Relaxed structures from a DFT study of a free-standing (101) film of 5 cation layers cut from tetragonal (P42/nmc) Hf0.5Zr0.5O2; indexed on a 3.6 × 3.6 × 5.2 Å cell, Hf and Zr in alternate planes, with 5 H2O taken up on each face per 45 Å² cell

They can include metastable forms, forms that only their symmetry keeps from distorting, and reference structures, such as a clean host or a free molecule. Many lattices were held, and may come from another functional. Learned potentials proposed many of the starting structures, and made any amorphous part.

A film (20 H, 10 Hf, 50 O and 10 Zr atoms), relaxed in r2SCAN+rVV10:
90
Lattice="7.1594 0 0 3.5797 6.2971 0 0 0 35.1" pbc="T T F"
H 3.72 5.941 7.008
O 10.494 5.926 7.886
H 3.413 4.992 8.218
H 1.558 1.118 8.795
H 5.621 1.117 8.777
H 2.795 3.023 9.211
H 4.327 3.06 9.186
H 6.388 3.185 9.288
H 7.898 3.208 9.28
O 3.549 3.679 9.251
O 1.739 1.801 9.448
O 5.394 1.791 9.43
O 7.135 3.83 9.365
H 7.17 6.232 9.646
H 3.601 6.292 9.659
O 3.572 0 10.605
O 3.583 6.274 10.626
O 5.342 3.598 11.28
O 8.935 3.596 11.289
Zr 1.766 1.395 11.549
Zr 5.354 1.395 11.518
Hf 3.556 4.423 11.691
Hf 7.135 4.44 11.674
O 3.567 2.107 12.211
O 7.136 2.111 12.216
O 5.386 5.838 12.489
O 8.936 5.846 12.482
O 3.571 4.33 13.696
O 7.155 4.324 13.698
O 5.354 1.648 14.037
O 1.775 1.654 14.017
Hf 3.564 2.461 14.617
Hf 7.143 2.462 14.612
Zr 5.361 5.658 14.56
Zr 8.936 5.663 14.554
O 3.565 0.199 15.17
O 7.15 0.195 15.164
O 5.357 3.788 15.475
O 8.948 3.788 15.476
O 3.57 2.317 16.658
O 7.151 2.319 16.654
O 5.358 5.934 16.964
O 8.939 5.935 16.962
Zr 5.359 3.638 17.527
Zr 8.939 3.637 17.527
Hf 3.569 0.457 17.568
Hf 7.148 0.46 17.57
O 3.57 4.48 18.137
O 7.149 4.484 18.128
O 1.778 1.762 18.433
O 5.362 1.763 18.431
O 3.573 0.293 19.615
O 7.146 0.294 19.615
O 5.368 3.921 19.925
O 8.935 3.926 19.928
Zr 1.784 1.631 20.482
Zr 5.363 1.636 20.478
Hf 3.574 4.726 20.54
Hf 7.149 4.737 20.535
O 3.573 2.479 21.032
O 7.153 2.466 21.081
O 5.357 6.048 21.393
O 8.94 6.045 21.395
O 3.576 4.531 22.606
O 7.134 4.547 22.602
O 1.797 2.004 22.877
O 5.354 2.012 22.881
Zr 5.37 5.951 23.421
Zr 8.946 5.964 23.403
Hf 7.161 2.704 23.534
Hf 3.572 2.706 23.586
O 3.584 0.518 23.816
O 7.15 0.521 23.79
O 5.356 4.066 24.493
O 8.931 4.084 24.473
H 8.914 4.066 25.44
H 5.345 4.119 25.453
O 7.184 2.301 25.614
O 3.542 2.313 25.65
O 1.786 0.271 25.764
H 1.029 0.901 25.827
H 2.537 0.912 25.824
O 5.383 0.42 25.868
H 4.606 1.038 25.921
H 6.135 1.079 25.886
H 3.319 2.989 26.301
H 7.358 2.989 26.264
H 9.109 5.391 26.882
O 9.191 4.455 27.204
H 8.829 4.433 28.092

A film (20 H, 10 Hf, 50 O and 10 Zr atoms), relaxed in r2SCAN+rVV10:
90
Lattice="7.1594 0 0 3.5797 6.2971 0 0 0 34.3" pbc="T T F"
H 3.758 5.922 7.017
O 3.362 5.912 7.891
H 3.435 4.979 8.226
H 1.559 1.11 8.796
H 5.637 1.11 8.78
H 2.806 3.009 9.214
H 4.338 3.045 9.193
H 6.4 3.184 9.291
H 7.908 3.211 9.281
O 3.561 3.663 9.259
O 1.745 1.792 9.448
O 5.411 1.783 9.434
O 7.145 3.831 9.366
H 7.18 6.217 9.648
H 3.615 6.281 9.665
O 3.594 6.261 10.632
O 7.164 6.291 10.606
O 5.358 3.59 11.284
O 8.94 3.587 11.292
Zr 1.776 1.387 11.549
Zr 5.364 1.386 11.521
Hf 3.567 4.405 11.692
Hf 7.146 4.438 11.682
O 3.577 2.106 12.199
O 7.146 2.093 12.231
O 5.406 5.831 12.492
O 8.939 5.837 12.486
O 3.587 4.32 13.694
O 7.166 4.314 13.708
O 1.796 1.65 14.021
O 5.349 1.64 14.042
Hf 7.15 2.442 14.609
Hf 3.572 2.464 14.638
Zr 5.363 5.649 14.558
Zr 8.942 5.661 14.558
O 7.157 0.196 15.131
O 3.566 0.182 15.202
O 5.361 3.781 15.485
O 8.98 3.786 15.48
O 7.187 2.298 16.646
O 3.59 2.311 16.682
O 5.331 5.929 16.972
O 8.964 5.95 16.961
Hf 3.563 0.424 17.546
Zr 8.927 3.624 17.522
Zr 5.345 3.651 17.54
Hf 7.148 0.473 17.613
O 7.149 4.499 18.038
O 3.546 4.47 18.187
O 5.44 1.78 18.448
O 1.783 1.749 18.452
O 3.667 0.253 19.588
O 7.188 0.296 19.678
O 8.853 3.922 19.948
O 5.398 4.007 19.92
Zr 5.314 1.586 20.468
Zr 1.728 1.674 20.501
Hf 3.534 4.672 20.534
Hf 7.128 4.791 20.614
O 3.556 2.507 20.796
O 7.072 2.475 21.175
O 8.968 6.008 21.451
O 5.53 6.156 21.48
O 3.839 4.435 22.557
O 7.207 4.596 22.734
O 5.182 1.942 22.879
O 1.803 2.264 22.863
Hf 7.028 2.652 23.386
Zr 5.291 5.864 23.465
Zr 8.797 6.058 23.477
O 7.128 0.541 23.656
Hf 3.496 2.758 23.789
O 3.437 0.553 23.983
O 5.349 3.97 24.552
O 9.364 4.38 24.669
O 7.408 2.485 25.455
H 5.61 3.906 25.477
H 9.714 4.632 25.548
H 0.991 1.107 25.715
O 1.555 0.271 25.824
O 5.418 0.633 25.817
O 3.472 2.308 25.84
H 8.044 3.134 25.779
H 6.175 1.247 25.893
H 2.417 0.693 26.018
H 4.627 1.245 25.957
H 3.462 3.024 26.49
H 4.104 5.48 26.83
O 3.368 4.925 27.164
H 9.815 5.568 27.283

A film (20 H, 10 Hf, 50 O and 10 Zr atoms), relaxed in r2SCAN+rVV10:
90
Lattice="7.1594 0 0 3.5797 6.2971 0 0 0 34.1" pbc="T T F"
O 8.942 5.553 7.02
H 8.186 4.975 7.223
H 9.697 4.974 7.224
H 5.362 1.053 7.798
H 1.781 1.156 7.75
H 4.341 3.16 8.208
H 6.382 3.161 8.208
H 2.829 3.078 8.279
H 7.894 3.08 8.279
O 3.559 3.759 8.318
O 7.164 3.76 8.318
O 1.781 1.828 8.437
O 5.361 1.788 8.434
H 7.237 6.27 8.644
H 10.645 6.27 8.644
O 3.595 6.288 9.599
O 7.129 6.289 9.599
O 5.361 3.6 10.28
O 8.941 3.598 10.282
Zr 1.781 1.395 10.539
Zr 5.361 1.405 10.509
Hf 3.571 4.433 10.667
Hf 7.151 4.434 10.668
O 3.574 2.112 11.203
O 7.148 2.111 11.204
O 5.363 5.842 11.473
O 8.941 5.848 11.465
O 3.571 4.331 12.682
O 7.152 4.331 12.683
O 1.783 1.656 13.003
O 5.361 1.65 13.025
Zr 5.363 5.662 13.546
Zr 8.943 5.667 13.537
Hf 3.572 2.467 13.601
Hf 7.151 2.465 13.6
O 3.57 0.199 14.157
O 7.155 0.201 14.151
O 5.361 3.791 14.46
O 8.943 3.792 14.459
O 3.571 2.322 15.642
O 7.153 2.321 15.641
O 5.361 5.937 15.948
O 8.945 5.938 15.947
Zr 5.362 3.641 16.511
Zr 8.942 3.641 16.511
Hf 3.573 0.46 16.55
Hf 7.152 0.463 16.557
O 3.573 4.483 17.122
O 7.152 4.488 17.111
O 1.779 1.765 17.417
O 5.364 1.766 17.415
O 3.574 0.296 18.598
O 7.147 0.297 18.601
O 5.371 3.924 18.909
O 8.935 3.929 18.911
Zr 1.785 1.635 19.464
Zr 5.364 1.639 19.461
Hf 3.575 4.726 19.524
Hf 7.151 4.741 19.52
O 3.574 2.483 20.009
O 7.155 2.469 20.068
O 8.941 6.047 20.378
O 5.359 6.051 20.376
O 3.577 4.532 21.59
O 7.136 4.552 21.587
O 1.8 2.007 21.862
O 5.352 2.015 21.865
Zr 5.37 5.954 22.403
Zr 8.945 5.966 22.387
Hf 7.161 2.706 22.514
Hf 3.572 2.709 22.577
O 3.584 0.52 22.805
O 7.15 0.523 22.771
O 5.355 4.069 23.477
O 8.934 4.086 23.457
H 5.348 4.122 24.437
H 8.912 4.069 24.425
O 3.542 2.316 24.64
O 7.184 2.304 24.595
O 1.783 0.273 24.749
H 1.027 0.905 24.809
H 2.535 0.911 24.811
O 5.385 0.422 24.855
H 4.607 1.04 24.908
H 6.136 1.081 24.872
H 7.362 2.99 25.245
H 3.318 2.991 25.291
H 9.099 5.391 25.871
O 9.173 4.454 26.193
H 8.809 4.435 27.08
